Relaxed structures: amorphous SiO2/HfO2 with an oxide layer of 75% La and 25% Sc

Each slab has the added oxide between SiO2 below and HfO2 above. Learned potentials melted, quenched and relaxed it. DFT then relaxed only its middle, for up to 12 steps.

A slab (Hf24La6O108Sc2Si24), relaxed in r2SCAN:
164
Lattice="10.5 0 0 0 10.5 0 0 0 29" pbc="T T F"
O 0.8 4.905 5.197
O 2.121 7.28 5.181
O 0.813 2.128 5.543
O 3.674 9.359 5.486
O 4.831 1.484 5.591
O 10.127 7.461 5.552
O 3.021 3.514 5.658
Si 0.868 6.426 5.765
O 6.137 9.443 5.822
Si 1.425 3.586 5.946
O 0.05 10.174 5.955
Si 4.831 10.38 6.065
Si 3.241 7.932 6.153
Si 4.372 2.923 6.346
O 5.405 4.219 6.331
O 4.287 6.705 6.337
Si 9.913 8.779 6.506
O 6.742 6.724 6.574
Si 0.687 0.964 6.692
O 8.355 8.876 6.736
Si 6.857 8.357 6.817
Si 5.452 5.758 6.944
O 2.126 0.716 7.435
O 1.055 6.288 7.383
O 1.073 3.748 7.521
O 2.691 8.242 7.67
O 4.603 10.493 7.657
O 10.264 1.556 7.916
O 4.023 2.496 7.889
O 0.096 8.623 7.968
Si 3.498 0.993 8.287
Si 1.317 7.613 8.273
O 6.269 8.581 8.303
O 5.309 5.519 8.551
Si 0.381 2.865 8.675
O 9.827 3.757 9.507
O 1.543 2.441 9.697
O 3.366 0.694 9.859
O 1.344 7.451 9.866
Si 6.515 8.568 9.92
Si 5.182 5.924 10.09
O 3.746 6.642 10.091
O 8.01 8.958 10.32
O 6.289 7.029 10.478
O 5.361 9.529 10.627
Si 2.444 1.668 10.755
Si 2.535 7.242 10.909
Si 9.631 4.379 11.025
O 9.658 5.973 11.142
O 5.147 4.714 11.169
O 8.56 1.385 11.277
Sc 9.225 10.067 11.333
O 3.399 2.76 11.504
O 8.112 3.968 11.541
O 3.007 8.636 11.629
O 6.076 2.351 11.845
O 1.557 0.942 11.871
Si 7.703 2.491 12.034
Si 4.837 3.367 12.014
O 0.197 3.701 12.034
Si 4.457 9.417 11.973
O 2.175 6.231 12.114
O 0.269 9.002 12.273
La 9.3 7.179 12.948
O 5.416 8.519 12.9
O 3.768 10.493 12.965
O 8.377 9.716 13.098
Hf 1.714 9.879 13.331
La 1.563 2.873 13.484
O 4.509 3.617 13.584
O 8.018 2.346 13.665
Si 2.569 6.461 13.672
O 4.174 6.507 13.909
O 7.031 6.932 14.115
Si 5.489 7.467 14.089
O 0.261 0.784 14.18
O 1.806 7.785 14.181
Hf 8.73 0.619 14.415
O 1.87 5.189 14.396
O 9.673 5.406 14.761
Si 4.519 3.163 15.207
O 3.257 2.125 15.389
O 9.534 8.348 15.386
O 2.031 9.918 15.442
Si 0.577 5.068 15.483
O 5.853 2.318 15.601
O 5.423 8.151 15.578
O 7.404 10.236 15.717
O 0.646 3.483 15.756
La 7.894 3.828 15.822
Hf 7.63 8.108 15.904
O 4.471 4.54 16.026
Sc 0.936 8.297 16.066
La 4.734 0.15 16.349
O 8.921 1.724 16.29
O 1.028 6.178 16.591
La 1.12 1.301 16.725
O 7.462 6.234 16.745
La 4.871 6.228 17.468
Hf 8.163 0.415 17.706
O 7.387 8.895 17.745
O 10.029 10.196 17.877
O 3.114 0.635 17.96
O 9.691 4.576 18.02
O 1.437 8.437 17.965
O 6.662 4.121 18.078
O 4.597 8.561 18.176
O 6.273 0.854 18.387
Hf 8.04 5.822 18.65
Hf 0.994 6.181 18.725
O 3.034 6.481 18.847
O 9.552 7.164 18.755
O 8.499 1.98 19.109
O 1.184 2.212 19.079
O 6.47 6.932 19.328
Hf 6.25 8.929 19.441
Hf 6.528 2.712 19.453
Hf 2.867 8.526 19.45
Hf 10.202 8.946 19.51
Hf 10.014 3.305 19.554
Hf 2.942 1.414 19.734
O 4.549 2.577 19.666
O 8.212 9.722 19.995
O 8.172 4.437 20.139
O 0.954 4.717 20.058
O 1.439 10.098 20.08
O 1.127 7.532 20.189
O 4.448 9.979 20.157
O 2.914 3.369 21.688
O 6.411 3.371 21.69
O 9.913 3.365 21.692
O 2.913 8.617 21.704
O 6.411 8.618 21.704
O 9.912 8.614 21.703
O 2.913 0.643 21.891
O 6.416 0.643 21.894
O 9.914 0.638 21.896
O 2.913 5.895 21.889
O 6.418 5.895 21.894
O 9.915 5.893 21.89
Hf 1.164 4.78 22.174
Hf 4.664 4.783 22.174
Hf 8.166 4.781 22.177
Hf 1.165 10.029 22.187
Hf 4.664 10.03 22.187
Hf 8.162 10.028 22.189
Hf 2.915 2.119 23.273
Hf 6.414 2.119 23.275
Hf 9.915 2.114 23.276
Hf 2.914 7.362 23.283
Hf 6.416 7.364 23.285
Hf 9.915 7.361 23.283
O 1.167 3.409 23.645
O 4.66 3.411 23.645
O 8.16 3.408 23.647
O 1.165 0.971 23.706
O 4.664 0.972 23.704
O 8.164 0.97 23.709
O 1.163 6.215 23.705
O 4.664 6.216 23.703
O 8.169 6.215 23.708
O 1.164 8.656 23.659
O 4.663 8.656 23.659
O 8.159 8.655 23.661

A slab (Hf24La6O108Sc2Si24), relaxed in r2SCAN:
164
Lattice="10.5 0 0 0 10.5 0 0 0 29" pbc="T T F"
O 8.537 1.519 5.114
O 7.318 6.586 5.216
O 7.627 9.33 5.15
O 9.685 7.836 5.346
O 8.149 4.062 5.389
O 0.241 3.421 5.456
O 1.026 5.926 5.62
Si 7.677 0.293 5.844
Si 9.214 2.897 5.773
O 5.529 4.662 5.761
Si 8.112 7.9 5.78
O 2.837 4.144 6.008
Si 7.079 5.138 5.95
Si 0.442 7.311 6.199
O 6.146 0.677 6.278
Si 1.261 4.443 6.258
O 1.574 8.473 6.464
Si 4.309 4.074 6.686
O 4.557 2.524 6.999
O 8.451 0.153 7.262
O 9.367 2.627 7.371
O 7.882 7.853 7.401
O 7.405 5.312 7.542
Si 5.653 1.527 7.597
O 10.353 6.924 7.649
O 1.467 1.684 7.792
O 3.285 7.091 7.762
Si 2.449 8.462 7.848
O 0.984 4.418 7.877
Si 8.473 1.536 8.131
O 4.376 4.827 8.121
O 7.002 2.208 8.2
O 3.362 9.729 8.196
Si 7.291 6.694 8.39
Si 0.929 2.916 8.491
O 5.745 7.101 8.538
Si 4.351 6.326 8.697
O 5.106 0.818 8.935
Si 0.059 7.62 9.159
O 1.523 8.29 9.158
O 9.602 8.901 9.431
O 9.126 1.09 9.542
Si 3.869 10.475 9.505
O 7.868 6.477 9.851
O 0.674 3.167 10.051
O 2.72 0.88 10.199
O 4.033 6.167 10.286
O 0.027 6.608 10.431
Si 9.474 10.204 10.374
O 4.353 9.418 10.623
O 3.167 3.806 10.711
O 6.076 4.621 10.785
Si 4.421 4.823 11.145
O 0.363 0.094 11.226
Si 7.347 5.618 11.156
Si 1.669 3.554 11.286
O 8.312 9.954 11.445
Si 1.847 0.705 11.545
O 8.811 5.035 11.676
Si 10.227 5.84 11.83
O 0.966 4.796 12.074
O 1.623 2.192 12.213
Si 4.031 9.229 12.218
O 6.889 6.626 12.306
O 2.854 10.426 12.585
O 4.336 4.723 12.729
O 3.401 7.845 12.685
Sc 7.217 8.603 12.716
O 5.405 9.556 13.038
O 10.08 6.874 13.14
La 8.955 1.027 13.392
O 9.187 3.407 13.973
O 0.516 9.417 13.973
O 8.185 9.574 14.087
O 6.866 1.493 14.26
La 4.585 6.569 14.281
Si 0.169 7.899 14.376
La 5.121 2.874 14.527
O 6.663 7.615 14.628
O 6.102 4.801 14.899
La 8.021 5.789 14.865
O 1.616 7.227 14.867
La 2.484 9.782 15.248
La 6.305 9.896 15.41
Si 9.569 3.165 15.494
O 9.805 1.538 15.745
O 9.635 7.732 15.668
O 4.188 0.947 15.784
O 3.506 4.724 15.805
O 4.209 8.366 15.845
O 0.233 4.268 15.918
Sc 1.802 5.612 16.032
O 8.365 3.665 16.497
O 8.306 9.749 17.328
O 8.314 6.288 17.424
O 0.408 9.741 17.428
O 5.508 2.88 17.508
O 2.945 2.773 17.602
O 0.412 6.26 17.59
O 5.478 6.304 17.622
O 2.942 6.448 17.566
Hf 9.542 8.026 17.558
O 3.004 9.842 17.612
Hf 9.656 0.854 17.704
O 5.571 9.832 17.718
Hf 4.182 4.561 17.77
Hf 4.147 1.121 17.86
Hf 9.582 4.637 17.911
Hf 4.251 8.085 17.9
O 10.485 2.741 17.991
O 7.979 1.236 18.845
Hf 6.902 6.316 19.045
Hf 6.718 2.838 19.139
O 8.05 8.053 19.149
Hf 6.992 9.804 19.09
Hf 1.624 2.806 19.16
O 8.022 4.439 19.17
Hf 1.676 6.386 19.212
Hf 1.629 9.785 19.154
O 2.767 4.597 19.26
O 2.719 1.054 19.402
O 2.83 8.092 19.449
O 0.23 8.042 19.455
O 0.181 0.825 19.556
O 5.49 1.127 19.561
O 0.276 4.638 19.644
O 5.492 4.55 19.564
O 5.569 8.044 19.563
O 6.653 2.794 21.233
O 6.651 6.298 21.235
O 6.65 9.805 21.231
O 1.405 2.789 21.253
O 1.404 6.294 21.256
O 1.405 9.796 21.255
O 4.124 2.796 21.436
O 9.378 2.791 21.441
O 4.121 6.298 21.433
O 9.378 6.295 21.443
O 4.121 9.797 21.434
O 9.378 9.794 21.439
Hf 5.241 1.047 21.715
Hf 10.496 1.043 21.735
Hf 5.239 4.548 21.716
Hf 10.493 4.543 21.738
Hf 5.239 8.049 21.714
Hf 10.494 8.045 21.738
Hf 2.66 2.793 22.835
Hf 7.901 2.792 22.821
Hf 2.66 6.295 22.835
Hf 7.901 6.296 22.822
Hf 2.66 9.795 22.836
Hf 7.901 9.796 22.82
O 1.365 1.047 23.212
O 6.609 1.052 23.192
O 1.363 4.545 23.212
O 6.608 4.549 23.189
O 1.364 8.046 23.212
O 6.609 8.054 23.185
O 3.809 1.044 23.253
O 9.051 1.042 23.254
O 3.807 4.547 23.25
O 9.047 4.542 23.253
O 3.808 8.045 23.252
O 9.048 8.046 23.255

A slab (Hf24La6O108Sc2Si24), relaxed in r2SCAN:
164
Lattice="10.5 0 0 0 10.5 0 0 0 29" pbc="T T F"
O 0.289 7.352 5.078
O 8.168 8.371 5.076
O 7.539 0.433 5.236
O 5.524 9.154 5.208
O 8.546 5.795 5.286
O 2.95 8.216 5.283
O 7.878 3.098 5.612
Si 9.219 7.242 5.611
Si 7.068 9.426 5.678
O 3.415 0.221 5.938
Si 4.06 9.236 5.937
O 9.895 1.526 6.005
O 10.325 4.081 5.983
Si 1.636 7.568 6.004
Si 8.265 1.59 6.113
O 1.94 2.366 6.131
Si 8.732 4.411 6.104
Si 0.412 2.685 6.548
O 2.099 6.208 6.777
Si 2.875 1.327 6.982
O 9.375 7.399 7.228
O 1.203 8.597 7.194
O 7.112 9.356 7.31
O 4.313 8.902 7.488
O 4.19 2.051 7.628
O 8.316 4.594 7.648
O 7.849 1.303 7.692
O 9.588 9.929 7.942
Si 10.303 8.498 7.991
O 1.874 0.763 8.172
O 0.317 2.795 8.177
O 5.764 4.244 8.177
O 3.12 4.274 8.202
O 6.455 6.743 8.228
Si 2.657 5.803 8.252
Si 8.041 10.284 8.277
Si 4.426 3.384 8.531
Si 7.019 5.194 8.528
Si 5.116 7.77 8.478
O 3.954 6.67 8.707
Si 1.002 1.74 9.196
O 1.605 6.083 9.438
O 10.391 8.029 9.537
O 5.503 8.712 9.727
O 8.006 10.445 9.857
O 4.432 2.824 10.044
O 10.462 0.892 10.149
O 7.373 4.956 10.12
O 1.854 2.653 10.222
O 8.571 2.644 10.289
Si 1.075 7.306 10.374
Si 8.921 1.092 10.596
O 2.203 8.466 10.603
O 3.021 0.592 11.031
Si 3.231 2.227 10.992
O 5.827 0.543 11.146
Si 7.89 3.826 11.193
Si 5.671 9.386 11.196
Si 2.807 9.598 11.614
O 0.637 6.601 11.757
O 6.701 2.955 12.028
O 6.92 8.836 11.991
O 4.284 9.075 12.018
O 8.367 0.888 12.139
Si 6.735 1.302 12.262
O 8.835 4.456 12.333
O 3.408 2.969 12.39
O 1.794 9.659 12.879
Sc 9.467 6.322 13.014
La 2.506 5.4 13.11
O 4.875 5.702 13.368
O 7.574 6.706 13.591
O 6.231 0.943 13.731
O 10.041 8.306 13.719
Si 1.103 8.735 14.017
La 7.715 9.194 14.005
La 5.022 3.227 14.195
Si 6.105 6.361 14.235
O 2.011 7.413 14.385
O 2.594 3.94 14.728
O 10.253 5.588 14.654
O 5.722 7.794 14.942
La 9.123 3.627 15.179
O 6.393 5.117 15.264
O 8.819 0.29 15.434
O 1.072 9.527 15.444
O 7 2.728 15.7
O 0.416 2.372 15.755
Hf 0.043 0.425 16.544
O 4.381 3.424 16.497
La 0.627 7.02 16.477
Hf 2.263 3.17 16.566
Sc 7.362 1.039 16.709
La 4.515 8.229 16.865
Hf 6.215 4.19 17.114
O 1.545 4.871 17.283
O 1.89 1.258 17.41
O 8.316 4.436 17.408
O 6.115 9.963 17.395
O 5.76 6.458 17.6
O 9.077 1.244 17.798
O 10.11 9.225 17.759
O 6.327 2.143 18.084
O 2.572 7.042 18.158
O 9.725 6.641 18.281
O 2.92 9.773 18.752
O 2.958 3.158 18.874
O 0.056 3.303 19.075
O 5.804 4.472 19.147
Hf 9.274 4.827 19.143
Hf 2.391 5.048 19.156
Hf 2.578 1.165 19.31
Hf 9.552 8.243 19.384
Hf 6.143 9.945 19.386
O 4.881 8.366 19.491
O 7.487 8.458 19.526
Hf 6.017 6.58 19.569
Hf 9.522 1.779 19.672
Hf 2.68 8.143 19.834
Hf 6.223 2.711 19.909
O 8.115 3.269 20.011
O 4.613 0.872 20.091
O 7.628 0.689 20.175
O 0.778 0.808 20.157
O 0.812 5.578 20.162
O 7.849 5.905 20.193
O 4.017 5.991 20.159
O 0.812 8.515 20.183
O 2.555 1.944 21.82
O 6.051 1.941 21.818
O 9.554 1.939 21.818
O 2.547 7.192 21.814
O 6.054 7.19 21.816
O 9.556 7.189 21.816
O 2.553 4.666 22.009
O 6.054 4.664 22.01
O 9.554 4.661 22.005
O 2.554 9.918 22.011
O 6.053 9.914 22.008
O 9.554 9.914 22.007
Hf 0.804 0.534 22.301
Hf 4.304 0.535 22.302
Hf 7.804 0.532 22.3
Hf 0.802 5.783 22.298
Hf 4.303 5.782 22.297
Hf 7.805 5.781 22.298
Hf 2.553 3.198 23.402
Hf 6.053 3.196 23.401
Hf 9.554 3.197 23.4
Hf 2.552 8.446 23.398
Hf 6.053 8.447 23.398
Hf 9.554 8.446 23.399
O 0.804 1.906 23.773
O 4.304 1.907 23.775
O 7.803 1.905 23.77
O 0.801 4.348 23.827
O 4.303 4.348 23.827
O 7.805 4.347 23.828
O 0.803 7.155 23.772
O 4.299 7.157 23.765
O 7.805 7.155 23.768
O 0.802 9.597 23.828
O 4.304 9.597 23.828
O 7.803 9.596 23.827

A slab (Hf24La6O108Sc2Si24), relaxed in r2SCAN:
164
Lattice="10.5 0 0 0 10.5 0 0 0 29" pbc="T T F"
O 8.62 4.161 5.136
O 5.714 4.137 5.328
O 0.747 5.16 5.293
O 2.702 7.331 5.421
O 5.277 7.773 5.607
O 7.341 6.293 5.745
O 3.892 2.138 5.755
Si 7.195 4.681 5.806
O 3.81 9.864 5.933
Si 10.064 4.243 5.955
O 3.202 4.806 6.044
Si 2.022 5.938 6.01
Si 4.367 3.67 6.178
Si 3.845 8.242 6.175
O 0.061 2.708 6.304
O 7.486 8.92 6.393
Si 6.628 7.547 6.461
O 9.301 0.423 6.574
Si 3.911 0.792 6.713
Si 8.727 9.537 7.225
O 7.202 4.192 7.344
O 9.757 8.275 7.307
Si 9.943 1.676 7.428
O 9.688 4.899 7.406
O 1.394 6.51 7.393
O 2.667 0.768 7.724
O 5.21 1.019 7.709
O 4.679 3.568 7.767
O 3.847 7.892 7.779
O 6.277 7.185 8.028
Si 0.535 7.675 8.113
Si 8.517 4.153 8.263
O 8.979 2.593 8.38
O 1.433 8.998 8.357
O 0.371 0.977 8.56
Si 5.148 2.332 8.696
O 8.257 10.079 8.675
Si 1.675 0.043 8.761
Si 4.896 7.31 8.886
O 4.662 5.841 9.495
O 0.011 7.113 9.542
O 6.511 2.401 9.554
O 3.959 2.286 9.801
O 8.384 4.709 9.761
O 2.476 6.685 10.19
O 5.038 8.332 10.162
Si 8.411 9.934 10.286
O 1.949 0.026 10.367
O 8.052 8.364 10.64
O 2.657 4.281 10.821
Si 3.653 5.616 10.774
Si 1.034 6.961 10.804
O 9.868 10.265 10.89
O 7.393 0.47 11.123
Si 6.651 1.963 11.113
Si 3.896 3.024 11.261
Si 8.591 4.286 11.307
Si 0.866 9.965 11.47
O 4.801 4.394 11.6
O 0.989 8.357 11.642
O 7.46 3.198 11.824
O 9.924 3.61 11.819
Si 4.915 8.056 11.763
O 5.236 1.889 11.899
O 0.587 5.867 11.881
Si 7.955 7.401 11.94
O 4.065 6.695 12.029
O 8.196 5.752 12.054
O 2.81 2.468 12.347
Sc 1.289 3.888 12.441
O 6.379 7.495 12.387
O 4.679 9.366 12.626
O 1.217 0.056 12.916
O 8.759 8.057 13.148
La 3.522 0.682 13.568
La 5.725 5.295 13.704
La 7.032 9.897 13.854
O 2.134 5.244 14.005
La 10.392 6.525 14.051
O 8.838 0.583 14.288
O 0.716 3.004 14.321
O 4.38 6.66 14.714
O 1.822 7.755 14.72
O 5.588 0.943 14.784
Si 2.815 6.498 14.974
La 0.477 9.947 15.104
O 3.534 2.968 15.237
La 9.083 2.56 15.287
O 6.603 3.601 15.476
Hf 1.823 3.959 15.726
O 7.031 6.157 15.695
O 9.679 8.075 15.694
O 2.726 0.217 15.884
O 10.274 4.968 15.89
Hf 5.156 2.37 16.096
O 6.77 9.166 16.087
O 2.567 5.722 16.382
Hf 8.062 7.667 16.61
O 10.085 0.909 16.683
Hf 6.73 4.955 17.327
O 1.083 3.473 17.595
O 8.39 3.625 17.639
O 5.1 3.735 17.659
Hf 3.092 10.287 17.729
O 5.059 1.067 17.758
O 4.623 8.953 17.776
Hf 10.086 5.042 17.914
O 8.416 6.163 17.937
O 1.181 9.456 17.883
Hf 6.468 10.017 17.924
O 8.302 9.029 18.069
O 5.762 6.367 18.44
Hf 9.722 10.428 18.375
O 7.793 0.985 18.513
O 0.775 6.393 18.666
O 2.764 1.34 18.955
Hf 1.372 2.682 19.428
Hf 8.367 2.664 19.448
Sc 4.652 2.757 19.354
Hf 4.905 7.79 19.424
Hf 1.171 8.08 19.448
O 10.174 1.466 19.541
O 10.034 3.98 19.796
O 3.051 8.762 19.801
O 6.261 9.163 19.786
O 6.578 3.53 19.854
O 3.018 3.799 19.918
O 10.139 9.155 19.961
O 1.288 2.591 21.546
O 4.786 2.596 21.543
O 8.295 2.591 21.545
O 1.291 7.84 21.553
O 4.79 7.845 21.551
O 8.299 7.84 21.554
O 1.289 5.119 21.746
O 4.791 5.123 21.738
O 8.291 5.119 21.743
O 1.287 10.368 21.749
O 4.788 10.37 21.743
O 8.291 10.366 21.747
Hf 3.04 4.008 22.027
Hf 6.54 4.009 22.026
Hf 10.04 4.006 22.031
Hf 3.037 9.256 22.036
Hf 6.538 9.257 22.035
Hf 10.04 9.254 22.04
Hf 1.288 1.345 23.134
Hf 4.787 1.346 23.128
Hf 8.289 1.343 23.132
Hf 1.291 6.591 23.138
Hf 4.792 6.592 23.133
Hf 8.293 6.59 23.137
O 3.037 2.641 23.502
O 6.536 2.64 23.497
O 10.038 2.639 23.507
O 3.039 7.888 23.51
O 6.542 7.888 23.507
O 10.043 7.886 23.516
O 3.038 0.2 23.558
O 6.536 0.199 23.556
O 10.037 0.198 23.562
O 3.044 5.446 23.555
O 6.54 5.446 23.554
O 10.039 5.444 23.559

A slab (Hf24La6O108Sc2Si24), relaxed in r2SCAN:
164
Lattice="10.5 0 0 0 10.5 0 0 0 29" pbc="T T F"
O 3.919 6.022 5.149
O 6.755 5.609 5.159
O 9.316 6.219 5.167
O 10.026 8.776 5.166
O 8.464 3.611 5.333
O 1.366 6.71 5.332
O 8.96 0.891 5.548
Si 8.218 5.173 5.733
Si 10.4 7.28 5.733
O 2.693 2.35 5.846
Si 5.292 5.45 5.833
O 5.055 3.831 5.9
O 0.951 0.298 6.013
Si 9.948 10.167 6.016
Si 2.692 6.386 6.184
Si 8.991 2.382 6.253
O 4.995 1.237 6.541
Si 4.161 2.634 6.518
O 0.071 2.704 6.525
Si 1.38 1.749 6.612
O 3.12 7.67 7.078
O 5.401 6.365 7.2
O 5.299 9.043 7.152
O 2.547 5.173 7.277
O 8.339 5.241 7.352
O 10.437 7.407 7.364
O 9.418 9.768 7.514
O 8.08 2.36 7.606
Si 5.199 0.071 7.667
Si 4.609 7.704 7.735
O 3.86 3.095 8.04
O 1.715 1.569 8.175
O 6.625 0.3 8.374
Si 9.597 8.398 8.364
O 3.906 0.121 8.645
Si 3.162 4.442 8.604
O 8.208 7.57 8.633
Si 8.342 5.941 8.792
Si 7.387 1.615 8.874
Si 2.798 1.068 9.339
O 4.865 7.586 9.342
O 1.802 4.348 9.508
O 4.312 5.1 9.475
O 9.647 5.278 9.482
O 6.935 5.667 9.614
O 8.641 1.191 9.769
O 6.243 2.299 9.808
O 10.315 8.801 9.764
Si 5.419 6.139 10.013
O 1.853 0.059 10.139
Si 0.364 4.494 10.265
O 3.694 1.897 10.466
O 10.482 2.939 10.576
Si 0.651 9.759 10.819
Si 5.274 1.599 10.987
Si 9.454 1.775 11.03
O 5.444 0.017 11.285
O 10.124 0.349 11.516
O 0.55 5.413 11.576
O 5.213 6.368 11.577
O 1.358 8.886 11.944
O 8.453 2.417 12.087
La 4.243 8.654 12.133
O 5.78 2.373 12.351
O 8.817 6.729 12.725
Si 10.232 5.997 12.908
La 7.982 9.099 12.901
Si 7.229 2.304 13.194
O 6.079 8.085 13.484
O 0.949 6.856 13.674
La 6.044 5.714 13.79
O 7.558 0.881 13.929
O 10.261 4.715 13.931
Sc 1.141 9.031 13.947
O 1.019 0.693 14.061
O 2.207 3.293 14.083
O 7.256 3.667 14.066
O 3.129 8.576 14.067
O 9.622 9.159 14.394
Hf 1.88 5.207 14.563
Si 1.85 1.886 14.777
O 3.738 5.976 14.851
O 3.28 1.199 15.245
La 9.476 0.585 15.713
La 9.028 4.511 15.902
Sc 3.626 7.78 15.892
O 6.921 5.747 16.002
O 0.976 2.188 16.145
O 1.909 9.398 16.176
O 4.504 9.528 16.227
O 1.06 5.527 16.261
Si 3.225 10.468 16.277
O 8.433 2.467 16.404
La 6.592 2.226 17.738
O 8.034 10.402 17.702
O 2.82 0.59 17.759
O 2.604 7.349 17.796
O 5.188 7.522 17.849
O 5.126 4.116 17.888
Hf 6.328 5.762 17.89
O 0.18 0.358 18.023
O 2.478 3.957 18.034
O 10.466 3.906 18.064
O 0.076 7.514 18.065
O 5.448 0.297 18.248
Hf 1.334 2.262 18.215
Hf 1.355 9.103 18.238
Hf 1.293 5.649 18.273
O 7.83 4.527 18.42
O 7.695 7.263 18.434
Hf 6.601 9.113 18.466
Hf 9.182 0.378 19.473
O 8.085 2.058 19.534
Hf 3.928 3.941 19.519
Hf 3.924 7.399 19.524
Hf 4.009 0.521 19.587
Hf 9.209 3.751 19.605
Hf 9.268 7.568 19.598
O 2.799 9.213 19.613
O 2.747 2.139 19.71
O 2.706 5.74 19.792
O 10.279 5.698 19.949
O 5.304 5.758 19.949
O 0.081 2.145 19.965
O 5.227 2.263 20.013
O 0.071 9.187 19.989
O 8.011 9.252 19.951
O 5.304 9.052 20.059
O 4.121 0.435 21.675
O 9.371 0.44 21.672
O 4.125 3.936 21.675
O 9.374 3.941 21.674
O 4.126 7.441 21.678
O 9.378 7.434 21.676
O 1.396 0.435 21.868
O 6.645 0.436 21.872
O 1.399 3.936 21.87
O 6.649 3.937 21.869
O 1.404 7.435 21.869
O 6.652 7.434 21.871
Hf 0.282 2.186 22.156
Hf 5.531 2.187 22.159
Hf 0.284 5.686 22.159
Hf 5.535 5.685 22.16
Hf 0.284 9.184 22.155
Hf 5.532 9.184 22.16
Hf 2.867 0.434 23.258
Hf 8.116 0.436 23.257
Hf 2.867 3.933 23.259
Hf 8.119 3.936 23.259
Hf 2.87 7.434 23.26
Hf 8.121 7.435 23.259
O 4.158 2.185 23.627
O 9.409 2.188 23.625
O 4.162 5.683 23.628
O 9.412 5.685 23.631
O 4.162 9.187 23.633
O 9.411 9.188 23.623
O 1.718 2.183 23.685
O 6.968 2.188 23.686
O 1.72 5.686 23.689
O 6.972 5.685 23.688
O 1.719 9.184 23.684
O 6.97 9.184 23.686

A slab (Hf24La6O108Sc2Si24), relaxed in r2SCAN:
164
Lattice="10.5 0 0 0 10.5 0 0 0 29" pbc="T T F"
O 10.09 9.16 5.103
O 9.346 1.275 5.187
O 10.116 6.56 5.172
O 9.196 4.045 5.318
O 2.081 8.043 5.412
Si 0.441 7.893 5.684
O 7.469 5.895 5.853
Si 9.2 10.285 5.878
Si 9.087 5.543 5.963
O 4.703 9.292 6.002
O 7.614 9.796 5.975
Si 9.341 2.633 6.107
O 5.853 1.203 6.169
O 4.55 5.86 6.159
Si 3.198 8.731 6.484
Si 6.062 10.117 6.514
O 5.995 3.833 6.63
Si 6.083 5.442 6.626
O 0.166 2.857 7.009
Si 6.465 2.39 7.112
O 8.076 2.392 7.087
O 2.293 9.936 7.078
O 0.282 7.858 7.325
O 10.027 10.475 7.284
O 1.754 5.787 7.427
Si 3.392 6.002 7.36
O 9.614 5.577 7.54
O 3.493 7.612 7.637
Si 1.002 10.329 7.978
O 6.267 6.156 8.069
Si 0.398 6.431 8.136
O 6.15 9.936 8.13
O 3.85 4.76 8.33
O 1.461 1.271 8.559
O 6.029 2.026 8.629
Si 0.568 2.601 8.551
O 8.298 7.825 8.787
O 1.484 3.787 9.145
Si 5.432 0.543 9.22
Si 7.297 6.669 9.223
O 3.87 0.011 9.252
O 1.212 9.537 9.394
O 9.733 2.413 9.479
Si 3.017 4.171 9.607
O 0.677 6.715 9.68
O 8.141 5.479 9.985
Si 2.698 9.734 10.12
La 8.077 9.538 10.256
O 3.669 3.007 10.446
O 3.012 8.135 10.431
O 2.863 5.511 10.535
O 6.404 7.361 10.451
Si 2.02 6.855 10.616
O 6.09 0.254 10.651
Si 9.479 2.239 11.116
O 8.694 0.866 11.43
Si 8.345 5.03 11.521
O 8.393 3.423 11.608
O 2.66 10.368 11.587
O 0.392 2.357 11.81
O 1.413 6.98 12.101
Si 6.377 7.169 12.093
La 2.538 2.257 12.322
O 9.689 5.552 12.323
O 7.1 5.697 12.374
O 7.503 8.351 12.524
O 4.981 7.522 12.724
Si 0.685 5.8 12.943
Sc 3.578 8.993 12.924
O 1.571 4.512 13.208
La 6.503 1.133 13.254
O 9.856 8.488 13.554
O 5.067 2.858 13.808
O 4.366 10.46 13.838
Si 8.282 8.416 14.027
O 2.051 8.746 14.216
O 8.139 2.029 14.508
O 0.613 6.441 14.476
Si 0.595 8.138 14.582
O 2.649 2.55 14.676
O 7.855 9.834 14.724
O 7.843 7.179 14.929
O 0.38 0.78 15.117
La 8.446 4.647 15.074
Si 4.219 3.005 15.162
Sc 1.724 4.401 15.309
La 2.5 0.358 15.73
Hf 9.098 0.778 15.709
O 10.486 3.73 15.836
O 3.71 4.383 15.884
O 0.174 8.61 16.014
O 6.777 3.873 16.056
O 4.432 2.014 16.445
La 6.969 8.26 17.247
O 8.849 2.02 17.391
O 8.914 9.962 17.497
O 1.736 2.025 17.601
O 1.744 4.57 17.616
O 4.938 7.045 17.599
O 4.966 9.745 17.633
O 8.805 4.581 17.721
O 8.987 7.235 17.682
O 1.822 7.276 17.774
O 1.919 9.82 17.796
Hf 0.032 3.281 17.919
Hf 3.447 3.321 17.931
Hf 7.126 3.399 17.93
Hf 0.069 8.417 18.035
O 5.264 4.188 18.127
Hf 3.503 8.32 18.252
O 6.834 1.643 18.904
Hf 8.718 0.569 19.172
O 3.673 1.684 19.185
O 6.972 6.919 19.239
Hf 5.282 0.372 19.268
Hf 1.758 0.692 19.262
Hf 5.269 5.843 19.275
Hf 1.74 5.852 19.296
Hf 8.781 5.947 19.276
O 10.449 1.752 19.365
O 0.06 7.016 19.601
O 3.338 4.421 19.701
O 0.058 4.457 19.652
O 7.158 4.452 19.737
O 3.521 6.963 19.719
O 7.058 9.759 19.682
O 10.488 9.751 19.654
O 3.522 9.69 19.799
O 1.766 0.365 21.38
O 5.277 0.36 21.385
O 8.777 0.365 21.382
O 1.76 5.613 21.377
O 5.276 5.61 21.379
O 8.765 5.616 21.38
O 1.766 3.09 21.571
O 5.269 3.084 21.569
O 8.766 3.089 21.573
O 1.771 8.34 21.567
O 5.274 8.337 21.572
O 8.772 8.338 21.577
Hf 0.015 4.208 21.861
Hf 3.517 4.203 21.858
Hf 7.018 4.207 21.863
Hf 0.022 9.46 21.864
Hf 3.522 9.456 21.864
Hf 7.025 9.456 21.866
Hf 1.766 1.623 22.962
Hf 5.27 1.622 22.964
Hf 8.769 1.622 22.963
Hf 1.768 6.873 22.957
Hf 5.271 6.87 22.961
Hf 8.771 6.87 22.965
O 0.022 0.332 23.338
O 3.519 0.331 23.331
O 7.026 0.332 23.335
O 0.015 5.582 23.333
O 3.518 5.58 23.323
O 7.02 5.58 23.337
O 0.017 2.774 23.39
O 3.518 2.772 23.389
O 7.015 2.773 23.392
O 0.024 8.023 23.39
O 3.519 8.02 23.389
O 7.019 8.022 23.394
